Relaxed surfaces of LaMg2Ni9 (R-3m)

Miller indices refer to the conventional cell with roughly a = 4.9 Å, c = 23.5 Å. A slab's termination, or an adsorbate's site, needn't be the most stable one. Unless it was free, the lattice is the bulk crystal's, which may come from another functional.

A (02-21) slab (8 La, 16 Mg and 72 Ni atoms, net moment 23.1 μB), relaxed in RPBE:
96
Lattice="9.9311 0 0 -2.4828 16.0772 0 0 0 24.2063" pbc="T T F"
Ni 0 11.915 8.058
Ni 0.001 15.877 8.426
Ni 4.964 15.881 8.425
Mg 2.483 4.24 8.707
Mg 7.448 4.244 8.71
Ni -0.001 5.738 8.75
Ni 4.966 5.751 8.734
La 2.451 7.838 8.771
La 7.481 7.841 8.77
Ni -1.239 13.777 8.817
Ni 1.24 13.777 8.817
Ni 3.754 13.769 8.849
Ni 6.176 13.769 8.848
Ni 4.966 10.047 9.125
Ni 2.495 15.794 9.146
Ni 7.436 15.792 9.147
Ni 1.264 1.779 9.215
Ni 3.703 1.782 9.213
Ni 6.235 1.792 9.214
Ni 8.661 1.788 9.216
Ni 0 9.921 9.159
Mg 2.455 11.367 9.241
Mg 7.477 11.367 9.242
Ni 0.001 3.693 9.983
Ni 4.965 3.706 9.975
Ni 4.966 7.772 10.107
Ni -0.001 7.71 10.191
Ni 1.26 5.615 10.803
Ni 3.713 5.641 10.789
Ni 6.217 5.64 10.791
Ni 8.671 5.615 10.805
Mg 0 12.26 10.781
Mg 4.965 12.259 10.785
Ni 2.495 13.711 10.897
Ni 7.437 13.711 10.897
Ni 3.724 9.701 11.135
Ni 6.207 9.701 11.135
La 0 15.695 11.082
La 4.965 15.681 11.096
Ni -1.239 9.686 11.176
Ni 1.239 9.686 11.176
Ni -0.007 1.602 11.289
Ni 4.972 1.61 11.287
Mg 7.447 3.046 11.413
Mg 2.484 3.054 11.407
Ni 2.482 7.615 11.542
Ni 7.449 7.613 11.542
Ni 2.476 11.579 12.103
Ni 7.456 11.578 12.103
Ni 2.482 15.544 12.664
Ni 7.449 15.542 12.664
Mg -0.001 4.027 12.8
Mg 4.967 4.034 12.794
Ni 2.489 5.478 12.917
Ni 7.441 5.47 12.919
Ni -1.239 13.471 13.03
Ni 1.239 13.471 13.03
La 0 7.462 13.124
La 4.966 7.476 13.11
Ni 3.724 13.457 13.071
Ni 6.207 13.456 13.071
Ni 2.494 9.447 13.309
Ni 7.436 9.446 13.309
Ni 6.197 1.44 13.415
Ni 8.701 1.439 13.418
Ni 1.223 1.465 13.403
Ni 3.743 1.465 13.401
Mg 0 10.898 13.425
Mg 4.966 10.898 13.422
Ni 0.001 15.448 14.015
Ni 4.965 15.386 14.1
Ni 2.482 3.387 14.223
Ni 7.449 3.374 14.231
Ni 1.218 5.302 14.992
Ni 3.753 5.292 14.991
Ni 6.179 5.288 14.992
Ni 8.711 5.298 14.993
Mg 2.454 11.79 14.964
Mg 7.476 11.79 14.965
Ni 0 13.236 15.048
Ni 2.495 7.365 15.059
Ni 7.436 7.363 15.06
Ni 4.965 13.11 15.082
Ni -1.24 9.38 15.389
Ni 1.239 9.38 15.39
Ni 3.755 9.388 15.358
Ni 6.177 9.388 15.358
La 2.45 15.316 15.436
La 7.481 15.319 15.435
Ni 2.483 1.342 15.457
Ni 7.448 1.329 15.473
Mg -0.001 2.841 15.5
Mg 4.966 2.836 15.496
Ni -0.001 7.28 15.78
Ni 4.967 7.276 15.781
Ni 0 11.242 16.148

A (02-21) slab with CO2H added as an adsorbate (1 C, 1 H, 8 La, 16 Mg, 72 Ni and 2 O atoms, net moment 23.3 μB), relaxed in RPBE with the first 53 atoms held:
100
Lattice="9.9311 0 0 -2.4828 16.0772 0 0 0 24.2063" pbc="T T F"
Ni 0 11.915 6.808
Ni 0.001 15.877 7.176
Ni 4.964 15.881 7.175
Mg 2.483 4.24 7.457
Mg 7.448 4.244 7.46
Ni -0.001 5.738 7.5
Ni 4.966 5.751 7.484
La 2.451 7.838 7.521
La 7.481 7.841 7.52
Ni -1.239 13.777 7.567
Ni 1.24 13.777 7.567
Ni 3.754 13.769 7.599
Ni 6.176 13.769 7.598
Ni 0 9.921 7.909
Ni 4.966 10.047 7.875
Ni 2.495 15.794 7.896
Ni 7.436 15.792 7.897
Ni 1.264 1.779 7.965
Ni 3.703 1.782 7.963
Ni 6.235 1.792 7.964
Ni 8.661 1.788 7.966
Mg 2.455 11.367 7.991
Mg 7.477 11.367 7.992
Ni 0.001 3.693 8.733
Ni 4.965 3.706 8.725
Ni -0.001 7.71 8.941
Ni 4.966 7.772 8.857
Ni 3.713 5.641 9.539
Ni 6.217 5.64 9.541
Mg 0 12.26 9.531
Mg 4.965 12.259 9.535
Ni 1.26 5.615 9.553
Ni 8.671 5.615 9.555
Ni 2.495 13.711 9.647
Ni 7.437 13.711 9.647
La 0 15.695 9.832
La 4.965 15.681 9.846
Ni -1.239 9.686 9.926
Ni 1.239 9.686 9.926
Ni 3.724 9.701 9.885
Ni 6.207 9.701 9.885
Ni -0.007 1.602 10.039
Ni 4.972 1.61 10.037
Mg 7.447 3.046 10.163
Mg 2.484 3.054 10.157
Ni 2.482 7.615 10.292
Ni 7.449 7.613 10.292
Ni 2.476 11.579 10.853
Ni 7.456 11.578 10.853
Ni 2.482 15.544 11.414
Ni 7.449 15.542 11.414
Mg -0.001 4.027 11.55
Mg 4.967 4.034 11.544
Ni 2.488 5.484 11.66
Ni 7.441 5.466 11.669
Ni -1.246 13.465 11.771
Ni 1.239 13.463 11.77
Ni 3.723 13.458 11.824
Ni 6.206 13.462 11.824
La -0.001 7.464 11.876
La 4.966 7.481 11.862
Ni 3.738 1.466 12.148
Ni 6.197 1.453 12.135
Ni 2.493 9.45 12.06
Ni 7.436 9.45 12.06
Ni 8.709 1.438 12.205
Ni 1.239 1.467 12.152
Mg -0.003 10.899 12.176
Mg 4.967 10.906 12.176
Ni -0.001 15.439 12.685
Ni 2.491 3.391 12.944
Ni 4.961 15.379 12.852
Ni 7.441 3.371 12.996
Ni 1.218 5.3 13.728
Ni 3.748 5.299 13.736
Ni 6.177 5.292 13.745
Ni 8.712 5.298 13.741
Mg 2.453 11.803 13.714
Mg 7.474 11.816 13.723
Ni 2.493 7.369 13.818
Ni 7.435 7.365 13.819
Ni 4.961 13.121 13.837
Ni -0.005 13.245 13.782
Ni -1.242 9.387 14.142
Ni 1.237 9.387 14.141
Ni 3.752 9.395 14.109
Ni 6.177 9.395 14.109
Ni 7.291 1.306 14.206
La 2.388 15.352 14.211
La 7.532 15.425 14.229
Ni 2.567 1.292 14.251
Mg -0.011 2.861 14.308
Mg 4.932 2.853 14.253
Ni -0.004 7.282 14.528
Ni 4.964 7.284 14.53
Ni -0.002 11.255 14.891
C 1.727 1.338 15.901
O 0.436 1.582 15.937
O 2.296 1.194 17.13
H 1.597 1.377 17.799

A (02-21) slab with CO2H added as an adsorbate (1 C, 1 H, 8 La, 16 Mg, 72 Ni and 2 O atoms, net moment 23 μB), relaxed in RPBE with the first 53 atoms held:
100
Lattice="9.9311 0 0 -2.4828 16.0772 0 0 0 24.2063" pbc="T T F"
Ni 0 11.915 6.808
Ni 0.001 15.877 7.176
Ni 4.964 15.881 7.175
Mg 2.483 4.24 7.457
Mg 7.448 4.244 7.46
Ni -0.001 5.738 7.5
Ni 4.966 5.751 7.484
La 2.451 7.838 7.521
La 7.481 7.841 7.52
Ni -1.239 13.777 7.567
Ni 1.24 13.777 7.567
Ni 3.754 13.769 7.599
Ni 6.176 13.769 7.598
Ni 0 9.921 7.909
Ni 4.966 10.047 7.875
Ni 2.495 15.794 7.896
Ni 7.436 15.792 7.897
Ni 1.264 1.779 7.965
Ni 3.703 1.782 7.963
Ni 6.235 1.792 7.964
Ni 8.661 1.788 7.966
Mg 2.455 11.367 7.991
Mg 7.477 11.367 7.992
Ni 0.001 3.693 8.733
Ni 4.965 3.706 8.725
Ni -0.001 7.71 8.941
Ni 4.966 7.772 8.857
Ni 3.713 5.641 9.539
Ni 6.217 5.64 9.541
Mg 0 12.26 9.531
Mg 4.965 12.259 9.535
Ni 1.26 5.615 9.553
Ni 8.671 5.615 9.555
Ni 2.495 13.711 9.647
Ni 7.437 13.711 9.647
La 0 15.695 9.832
La 4.965 15.681 9.846
Ni -1.239 9.686 9.926
Ni 1.239 9.686 9.926
Ni 3.724 9.701 9.885
Ni 6.207 9.701 9.885
Ni -0.007 1.602 10.039
Ni 4.972 1.61 10.037
Mg 7.447 3.046 10.163
Mg 2.484 3.054 10.157
Ni 2.482 7.615 10.292
Ni 7.449 7.613 10.292
Ni 2.476 11.579 10.853
Ni 7.456 11.578 10.853
Ni 2.482 15.544 11.414
Ni 7.449 15.542 11.414
Mg -0.001 4.027 11.55
Mg 4.967 4.034 11.544
Ni 2.489 5.476 11.667
Ni 7.44 5.471 11.672
Ni -1.227 13.483 11.755
Ni 1.225 13.475 11.801
Ni 3.721 13.453 11.843
Ni 6.206 13.457 11.783
La 0.002 7.465 11.878
La 4.962 7.473 11.858
Ni 1.223 1.468 12.149
Ni 3.744 1.465 12.143
Ni 7.441 9.443 12.059
Ni 2.501 9.453 12.058
Ni 6.198 1.437 12.158
Ni 8.7 1.439 12.163
Mg 0.024 10.905 12.172
Mg 4.968 10.894 12.174
Ni -0.002 15.455 12.747
Ni 4.962 15.387 12.84
Ni 2.484 3.383 12.968
Ni 7.449 3.367 12.978
Ni 1.218 5.288 13.741
Ni 3.756 5.28 13.74
Ni 6.175 5.27 13.744
Ni 8.712 5.285 13.742
Mg 7.492 11.772 13.698
Ni 2.501 7.341 13.826
Ni 7.419 7.335 13.797
Mg 2.512 11.8 13.796
Ni 5.1 13.119 13.807
Ni -0.095 13.293 13.865
Ni -1.229 9.338 14.131
Ni 1.229 9.348 14.118
Ni 3.757 9.366 14.098
Ni 6.186 9.378 14.113
Ni 2.486 1.345 14.199
Ni 7.449 1.325 14.219
Mg -0.001 2.835 14.249
Mg 4.967 2.822 14.246
La 7.477 15.322 14.18
La 2.445 15.273 14.254
Ni 0.002 7.261 14.537
Ni 4.971 7.267 14.531
Ni 0.015 11.245 14.86
O 2.124 13.097 15.48
C 0.822 12.851 15.605
H -0.549 13.017 16.916
O 0.384 13.295 16.851

A (02-21) slab with CO2H added as an adsorbate (1 C, 1 H, 8 La, 16 Mg, 72 Ni and 2 O atoms, net moment 23.4 μB), relaxed in RPBE with the first 53 atoms held:
100
Lattice="9.9311 0 0 -2.4828 16.0772 0 0 0 24.2063" pbc="T T F"
Ni 0 11.915 6.808
Ni 0.001 15.877 7.176
Ni 4.964 15.881 7.175
Mg 2.483 4.24 7.457
Mg 7.448 4.244 7.46
Ni -0.001 5.738 7.5
Ni 4.966 5.751 7.484
La 2.451 7.838 7.521
La 7.481 7.841 7.52
Ni -1.239 13.777 7.567
Ni 1.24 13.777 7.567
Ni 3.754 13.769 7.599
Ni 6.176 13.769 7.598
Ni 0 9.921 7.909
Ni 4.966 10.047 7.875
Ni 2.495 15.794 7.896
Ni 7.436 15.792 7.897
Ni 1.264 1.779 7.965
Ni 3.703 1.782 7.963
Ni 6.235 1.792 7.964
Ni 8.661 1.788 7.966
Mg 2.455 11.367 7.991
Mg 7.477 11.367 7.992
Ni 0.001 3.693 8.733
Ni 4.965 3.706 8.725
Ni -0.001 7.71 8.941
Ni 4.966 7.772 8.857
Ni 3.713 5.641 9.539
Ni 6.217 5.64 9.541
Mg 0 12.26 9.531
Mg 4.965 12.259 9.535
Ni 1.26 5.615 9.553
Ni 8.671 5.615 9.555
Ni 2.495 13.711 9.647
Ni 7.437 13.711 9.647
La 0 15.695 9.832
La 4.965 15.681 9.846
Ni -1.239 9.686 9.926
Ni 1.239 9.686 9.926
Ni 3.724 9.701 9.885
Ni 6.207 9.701 9.885
Ni -0.007 1.602 10.039
Ni 4.972 1.61 10.037
Mg 7.447 3.046 10.163
Mg 2.484 3.054 10.157
Ni 2.482 7.615 10.292
Ni 7.449 7.613 10.292
Ni 2.476 11.579 10.853
Ni 7.456 11.578 10.853
Ni 2.482 15.544 11.414
Ni 7.449 15.542 11.414
Mg -0.001 4.027 11.55
Mg 4.967 4.034 11.544
Ni 2.488 5.482 11.664
Ni 7.438 5.464 11.666
Ni -1.245 13.464 11.765
Ni 1.244 13.461 11.761
Ni 3.725 13.46 11.827
Ni 6.208 13.464 11.828
La -0.003 7.464 11.874
La 4.966 7.48 11.86
Ni 6.201 1.446 12.132
Ni 3.74 1.485 12.141
Ni 2.494 9.449 12.059
Ni 7.435 9.45 12.06
Ni 8.707 1.427 12.206
Ni 1.238 1.468 12.164
Mg -0.002 10.895 12.173
Mg 4.967 10.906 12.175
Ni 0.002 15.437 12.648
Ni 4.966 15.374 12.856
Ni 2.491 3.383 12.964
Ni 7.439 3.37 12.987
Ni 1.214 5.303 13.725
Ni 3.746 5.295 13.74
Ni 6.177 5.293 13.742
Ni 8.707 5.306 13.733
Mg 2.457 11.796 13.711
Mg 7.476 11.811 13.718
Ni 2.493 7.367 13.812
Ni 7.431 7.37 13.823
Ni 4.964 13.123 13.841
Ni 0.005 13.23 13.762
Ni -1.242 9.387 14.141
Ni 1.237 9.383 14.139
Ni 3.752 9.393 14.107
Ni 6.175 9.398 14.109
Ni 7.278 1.296 14.203
Mg 4.954 2.852 14.235
La 2.37 15.328 14.22
Ni 2.597 1.294 14.252
Mg -0.048 2.889 14.301
La -2.336 15.408 14.31
Ni -0.006 7.281 14.526
Ni 4.964 7.282 14.528
Ni 0 11.253 14.889
O 0.333 1.571 15.82
O 2.178 0.215 15.902
C 1.643 1.418 16.053
H 2.131 2.136 16.732

A (02-21) slab with CO2H added as an adsorbate (1 C, 1 H, 8 La, 16 Mg, 72 Ni and 2 O atoms, net moment 23.4 μB), relaxed in RPBE with the first 53 atoms held:
100
Lattice="9.9311 0 0 -2.4828 16.0772 0 0 0 24.2063" pbc="T T F"
Ni 0 11.915 6.808
Ni 0.001 15.877 7.176
Ni 4.964 15.881 7.175
Mg 2.483 4.24 7.457
Mg 7.448 4.244 7.46
Ni -0.001 5.738 7.5
Ni 4.966 5.751 7.484
La 2.451 7.838 7.521
La 7.481 7.841 7.52
Ni -1.239 13.777 7.567
Ni 1.24 13.777 7.567
Ni 3.754 13.769 7.599
Ni 6.176 13.769 7.598
Ni 0 9.921 7.909
Ni 4.966 10.047 7.875
Ni 2.495 15.794 7.896
Ni 7.436 15.792 7.897
Ni 1.264 1.779 7.965
Ni 3.703 1.782 7.963
Ni 6.235 1.792 7.964
Ni 8.661 1.788 7.966
Mg 2.455 11.367 7.991
Mg 7.477 11.367 7.992
Ni 0.001 3.693 8.733
Ni 4.965 3.706 8.725
Ni -0.001 7.71 8.941
Ni 4.966 7.772 8.857
Ni 3.713 5.641 9.539
Ni 6.217 5.64 9.541
Mg 0 12.26 9.531
Mg 4.965 12.259 9.535
Ni 1.26 5.615 9.553
Ni 8.671 5.615 9.555
Ni 2.495 13.711 9.647
Ni 7.437 13.711 9.647
La 0 15.695 9.832
La 4.965 15.681 9.846
Ni -1.239 9.686 9.926
Ni 1.239 9.686 9.926
Ni 3.724 9.701 9.885
Ni 6.207 9.701 9.885
Ni -0.007 1.602 10.039
Ni 4.972 1.61 10.037
Mg 7.447 3.046 10.163
Mg 2.484 3.054 10.157
Ni 2.482 7.615 10.292
Ni 7.449 7.613 10.292
Ni 2.476 11.579 10.853
Ni 7.456 11.578 10.853
Ni 2.482 15.544 11.414
Ni 7.449 15.542 11.414
Mg -0.001 4.027 11.55
Mg 4.967 4.034 11.544
Ni 2.49 5.474 11.663
Ni 7.441 5.468 11.666
Ni -1.241 13.469 11.772
Ni 1.24 13.467 11.773
Ni 3.724 13.457 11.823
Ni 6.208 13.458 11.822
La 0 7.465 11.875
La 4.965 7.48 11.861
Ni 6.2 1.452 12.128
Ni 2.494 9.45 12.06
Ni 7.437 9.449 12.06
Ni 8.708 1.441 12.2
Ni 1.235 1.467 12.182
Ni 3.734 1.468 12.155
Mg -0.002 10.9 12.176
Mg 4.967 10.903 12.174
Ni -0.002 15.441 12.712
Ni 4.969 15.378 12.843
Ni 2.491 3.385 12.958
Ni 7.444 3.376 12.984
Ni 1.219 5.302 13.73
Ni 3.75 5.297 13.74
Ni 6.18 5.297 13.741
Ni 8.712 5.305 13.734
Mg 2.454 11.799 13.714
Mg 7.477 11.809 13.723
Ni 2.495 7.368 13.82
Ni 7.435 7.37 13.819
Ni 4.968 13.118 13.835
Ni -0.005 13.243 13.788
Ni -1.24 9.388 14.142
Ni 1.238 9.386 14.141
Ni 3.753 9.395 14.109
Ni 6.177 9.397 14.109
Ni 7.288 1.305 14.199
Mg 4.969 2.859 14.231
La 2.424 15.337 14.193
La 7.503 15.381 14.184
Ni 2.599 1.306 14.257
Mg -0.02 2.872 14.299
Ni -0.002 7.282 14.526
Ni 4.965 7.284 14.53
Ni 0.001 11.253 14.894
O 0.102 1.772 16.062
O 2.256 1.06 16.209
C 1.146 1.41 16.715
H 1.069 1.378 17.82

A (02-21) slab with CO2H added as an adsorbate (1 C, 1 H, 8 La, 16 Mg, 72 Ni and 2 O atoms, net moment 24 μB), relaxed in RPBE with the first 53 atoms held:
100
Lattice="9.9311 0 0 -2.4828 16.0772 0 0 0 24.2063" pbc="T T F"
Ni 0 11.915 6.808
Ni 0.001 15.877 7.176
Ni 4.964 15.881 7.175
Mg 2.483 4.24 7.457
Mg 7.448 4.244 7.46
Ni -0.001 5.738 7.5
Ni 4.966 5.751 7.484
La 2.451 7.838 7.521
La 7.481 7.841 7.52
Ni -1.239 13.777 7.567
Ni 1.24 13.777 7.567
Ni 3.754 13.769 7.599
Ni 6.176 13.769 7.598
Ni 0 9.921 7.909
Ni 4.966 10.047 7.875
Ni 2.495 15.794 7.896
Ni 7.436 15.792 7.897
Ni 1.264 1.779 7.965
Ni 3.703 1.782 7.963
Ni 6.235 1.792 7.964
Ni 8.661 1.788 7.966
Mg 2.455 11.367 7.991
Mg 7.477 11.367 7.992
Ni 0.001 3.693 8.733
Ni 4.965 3.706 8.725
Ni -0.001 7.71 8.941
Ni 4.966 7.772 8.857
Ni 3.713 5.641 9.539
Ni 6.217 5.64 9.541
Mg 0 12.26 9.531
Mg 4.965 12.259 9.535
Ni 1.26 5.615 9.553
Ni 8.671 5.615 9.555
Ni 2.495 13.711 9.647
Ni 7.437 13.711 9.647
La 0 15.695 9.832
La 4.965 15.681 9.846
Ni -1.239 9.686 9.926
Ni 1.239 9.686 9.926
Ni 3.724 9.701 9.885
Ni 6.207 9.701 9.885
Ni -0.007 1.602 10.039
Ni 4.972 1.61 10.037
Mg 7.447 3.046 10.163
Mg 2.484 3.054 10.157
Ni 2.482 7.615 10.292
Ni 7.449 7.613 10.292
Ni 2.476 11.579 10.853
Ni 7.456 11.578 10.853
Ni 2.482 15.544 11.414
Ni 7.449 15.542 11.414
Mg -0.001 4.027 11.55
Mg 4.967 4.034 11.544
Ni 2.489 5.47 11.669
Ni 7.44 5.472 11.667
Ni -1.239 13.469 11.766
Ni 1.249 13.467 11.771
Ni 3.731 13.463 11.824
Ni 6.211 13.46 11.826
La 0.001 7.461 11.874
La 4.964 7.477 11.86
Ni 2.494 9.448 12.058
Ni 7.436 9.447 12.058
Ni 6.199 1.431 12.17
Ni 8.705 1.437 12.166
Ni 1.233 1.465 12.15
Ni 3.739 1.462 12.195
Mg -0.001 10.893 12.172
Mg 4.968 10.901 12.172
Ni 0.022 15.43 12.694
Ni 4.991 15.382 12.861
Ni 2.484 3.368 12.988
Ni 7.445 3.376 12.978
Ni 1.22 5.298 13.74
Ni 3.75 5.289 13.742
Ni 6.178 5.292 13.741
Ni 8.709 5.304 13.74
Mg 2.458 11.791 13.704
Mg 7.478 11.802 13.716
Ni 2.495 7.363 13.813
Ni 7.433 7.367 13.812
Ni 4.971 13.116 13.836
Ni -0.004 13.223 13.769
Ni -1.24 9.383 14.139
Ni 1.239 9.38 14.138
Ni 3.753 9.39 14.106
Ni 6.176 9.393 14.107
Ni 7.465 1.331 14.219
Mg -0.023 2.878 14.213
Mg 4.968 2.852 14.227
La -2.36 15.357 14.248
Ni 2.425 1.29 14.265
La 2.438 15.32 14.294
Ni -0.002 7.282 14.527
Ni 4.965 7.279 14.529
Ni 0 11.245 14.893
O 1.867 0.418 16.039
O 1.463 15.76 16.592
C 0.245 15.958 16.839
H -0.149 15.658 17.832
